Relaxed structures: Pm-3m NdB6(111) on Fm-3m LaSe(100)

3 cells of NdB6(111) on 5 of LaSe(100), with [10-1] along [001]; the film is strained by +4.3% and +0.4% in the plane and −1.4% along its normal. The learned potential PET-MAD placed the film on the substrate, for up to three pairs of terminations. DFT then relaxed up to 6 Å on each side of the interface, with the rest of the substrate held and the rest of the film rigid, and the same atoms of each slab alone.

The interface (90 B, 20 La, 15 Nd and 20 Se atoms), relaxed in r2SCAN+rVV10:
145
Lattice="4.3016 4.3016 0 -12.9049 8.6033 0 0 0 35.84" pbc="T T F"
Se -0.001 0.008 6.886
Se -4.303 4.31 6.886
Se -0.001 4.31 6.886
Se -8.604 8.611 6.886
Se -4.303 8.611 6.886
La -2.153 2.159 7.18
La 2.149 2.159 7.18
La -6.455 6.461 7.18
La -2.153 6.461 7.18
La -6.455 10.762 7.18
La -0.001 0.003 10.036
La -4.303 4.304 10.036
La -0.001 4.304 10.036
La -8.604 8.606 10.036
La -4.302 8.606 10.036
Se -2.152 2.154 10.081
Se 2.15 2.154 10.081
Se -6.453 6.455 10.081
Se -2.152 6.456 10.081
Se -6.453 10.757 10.081
La -2.06 6.531 13.014
La -6.473 10.75 13.037
La 2.01 2.028 13.072
La -2.228 2.108 13.063
Se 4.157 4.184 13.133
Se -4.23 4.411 13.137
La -6.359 6.575 13.057
Se -8.63 8.6 13.199
Se -4.193 8.719 13.197
Se -0.068 4.233 13.253
Se -1.865 6.735 15.942
Se -6.553 10.722 16.013
Se -2.473 2.028 16.071
Se -6.107 6.795 16.103
Se -11.121 10.299 16.137
La 3.795 3.996 16.235
La -4.033 4.637 16.271
La -8.588 8.475 16.363
La -3.936 8.91 16.362
La -0.284 4.018 16.81
B -2.349 4.827 18.701
B -8.116 6.3 18.729
B 1.858 3.995 18.791
B -2.858 6.446 18.759
B -9.714 6.677 18.765
B 3.456 3.516 18.89
B 3.093 5.096 18.884
B -3.95 5.262 18.893
B -8.587 7.872 18.931
Nd 0.642 6.599 19.322
Nd -5.585 7.632 19.285
Nd -11.127 9.406 19.29
B -5.392 4.782 19.525
B -7.098 5.24 19.513
B -2.346 7.84 19.5
B -6.801 10.529 19.537
B -0.782 2.224 19.56
B 0.46 3.496 19.58
B -1.272 3.927 19.588
B -8.084 9.307 19.58
B -8.475 11.018 19.579
B 0.177 2.464 21.023
B -1.526 2.9 21.035
B -5.636 3.801 20.967
B -0.274 4.17 21.038
B -6.111 5.504 21.005
B -3.058 8.54 20.969
B -7.042 9.553 20.997
B -8.748 10.046 21.039
B -7.453 11.272 21.017
Nd 2.771 4.077 21.502
Nd -2.929 5.504 21.477
Nd -8.732 6.884 21.52
B -2.887 2.456 21.944
B 0.15 5.491 21.942
B -5.647 6.846 21.937
B -0.326 7.191 21.938
B -4.378 8.117 21.908
B -11.339 8.325 21.93
B -6.09 8.576 21.943
B 1.115 1.451 21.951
B -10.077 9.599 21.951
B -3.632 3.156 23.376
B 1.131 5.745 23.368
B -0.584 6.188 23.376
B -4.623 7.142 23.354
B -6.337 7.591 23.375
B -10.352 8.591 23.363
B -5.067 8.857 23.36
B -12.067 9.039 23.372
B -10.801 10.303 23.383
Nd -0.546 3.087 23.787
Nd -6.281 4.521 23.787
Nd -7.715 10.257 23.787
B 2.536 3.048 24.291
B 3.797 4.31 24.293
B -3.2 4.482 24.291
B 2.094 4.755 24.298
B -1.938 5.744 24.293
B -3.641 6.189 24.298
B -7.674 7.177 24.293
B -9.377 7.623 24.298
B -4.634 10.217 24.291
B 1.814 3.762 25.732
B -2.206 4.751 25.731
B 3.087 5.033 25.733
B -3.922 5.196 25.732
B -7.942 6.185 25.731
B -2.649 6.467 25.733
B -9.657 6.63 25.732
B -8.384 7.9 25.733
B -9.375 11.92 25.731
Nd 0.411 6.42 26.109
Nd -5.324 7.854 26.109
Nd -11.06 9.287 26.109
B -0.792 2.09 26.68
B 0.456 3.339 26.681
B -1.232 3.777 26.698
B -5.28 4.772 26.681
B -6.967 5.211 26.698
B -2.225 7.825 26.68
B -7.961 9.259 26.68
B -6.714 10.508 26.681
B -8.401 10.947 26.698
B 0.198 2.353 28.154
B -1.485 2.788 28.17
B -5.538 3.787 28.154
B -0.243 4.033 28.174
B -5.978 5.467 28.174
B -2.919 8.524 28.17
B -6.972 9.522 28.154
B -8.655 9.958 28.17
B -7.412 11.202 28.174
Nd 2.809 4.015 28.459
Nd -2.926 5.449 28.459
Nd -8.662 6.883 28.459
B 1.244 1.305 28.848
B -0.19 7.04 28.848
B -5.925 8.474 28.848
B -2.925 2.322 28.858
B 0.222 5.475 28.857
B -5.514 6.909 28.857
B -4.359 8.058 28.858
B -11.249 8.343 28.857
B -10.094 9.491 28.858

The strained slab of Pm-3m NdB6(111) alone (90 B and 15 Nd atoms), relaxed in r2SCAN+rVV10:
105
Lattice="4.3016 4.3016 0 -12.9049 8.6033 0 0 0 24" pbc="T T F"
B 3.344 3.489 7.037
B 1.771 3.912 7.026
B -2.391 4.923 7.037
B 2.92 5.062 7.029
B -3.964 5.346 7.026
B -8.127 6.357 7.037
B -2.815 6.496 7.029
B -9.7 6.78 7.026
B -8.551 7.93 7.029
Nd 0.35 6.471 7.508
Nd -5.385 7.905 7.508
Nd -11.121 9.339 7.508
B -0.902 2.188 7.722
B 0.343 3.433 7.72
B -5.393 4.866 7.719
B -2.336 7.924 7.722
B -8.071 9.358 7.722
B -6.827 10.602 7.719
B -1.352 3.884 7.756
B -7.087 5.318 7.756
B -8.521 11.054 7.756
B 0.098 2.434 9.179
B -1.606 2.875 9.199
B -5.637 3.868 9.179
B -0.341 4.138 9.2
B -6.076 5.572 9.2
B -3.04 8.61 9.199
B -7.071 9.604 9.179
B -8.775 10.044 9.199
B -7.51 11.307 9.2
Nd 2.753 4.085 9.772
Nd -2.983 5.518 9.772
Nd -8.718 6.952 9.772
B 1.069 1.463 10.133
B -2.948 2.445 10.126
B 0.089 5.479 10.126
B -5.647 6.913 10.126
B -0.365 7.199 10.133
B -4.381 8.181 10.126
B -11.382 8.347 10.126
B -6.1 8.633 10.133
B -10.117 9.615 10.126
B -3.664 3.159 11.568
B 1.084 5.752 11.56
B -0.625 6.196 11.568
B -4.652 7.186 11.56
B -6.361 7.63 11.568
B -10.387 8.62 11.56
B -5.098 8.894 11.568
B -12.097 9.064 11.568
B -10.833 10.328 11.568
Nd -0.579 3.11 11.98
Nd -6.314 4.544 11.98
Nd -7.748 10.279 11.98
B 2.502 3.071 12.483
B 3.764 4.333 12.485
B -3.233 4.505 12.483
B 2.061 4.778 12.491
B -1.971 5.766 12.485
B -3.675 6.212 12.491
B -7.707 7.2 12.485
B -9.41 7.646 12.491
B -4.667 10.24 12.483
B 1.78 3.785 13.924
B -2.239 4.774 13.923
B 3.053 5.055 13.925
B -3.955 5.218 13.924
B -7.975 6.208 13.923
B -2.682 6.489 13.925
B -9.691 6.652 13.924
B -8.418 7.923 13.925
B -9.409 11.943 13.923
Nd 0.378 6.443 14.301
Nd -5.357 7.876 14.301
Nd -11.093 9.31 14.301
B -0.825 2.112 14.872
B 0.423 3.361 14.873
B -1.265 3.8 14.89
B -5.313 4.795 14.873
B -7 5.234 14.89
B -2.259 7.848 14.872
B -7.994 9.282 14.872
B -6.747 10.531 14.873
B -8.434 10.97 14.89
B 0.165 2.376 16.346
B -5.571 3.81 16.346
B -7.005 9.545 16.346
B -1.518 2.811 16.363
B -0.276 4.055 16.366
B -6.011 5.489 16.366
B -2.952 8.546 16.363
B -8.688 9.98 16.363
B -7.445 11.225 16.366
Nd 2.776 4.038 16.651
Nd -2.959 5.472 16.651
Nd -8.695 6.905 16.651
B 1.211 1.328 17.04
B 0.189 5.498 17.049
B -5.547 6.932 17.049
B -0.223 7.063 17.04
B -11.282 8.366 17.049
B -5.959 8.497 17.04
B -2.958 2.345 17.05
B -4.392 8.08 17.05
B -10.127 9.514 17.05
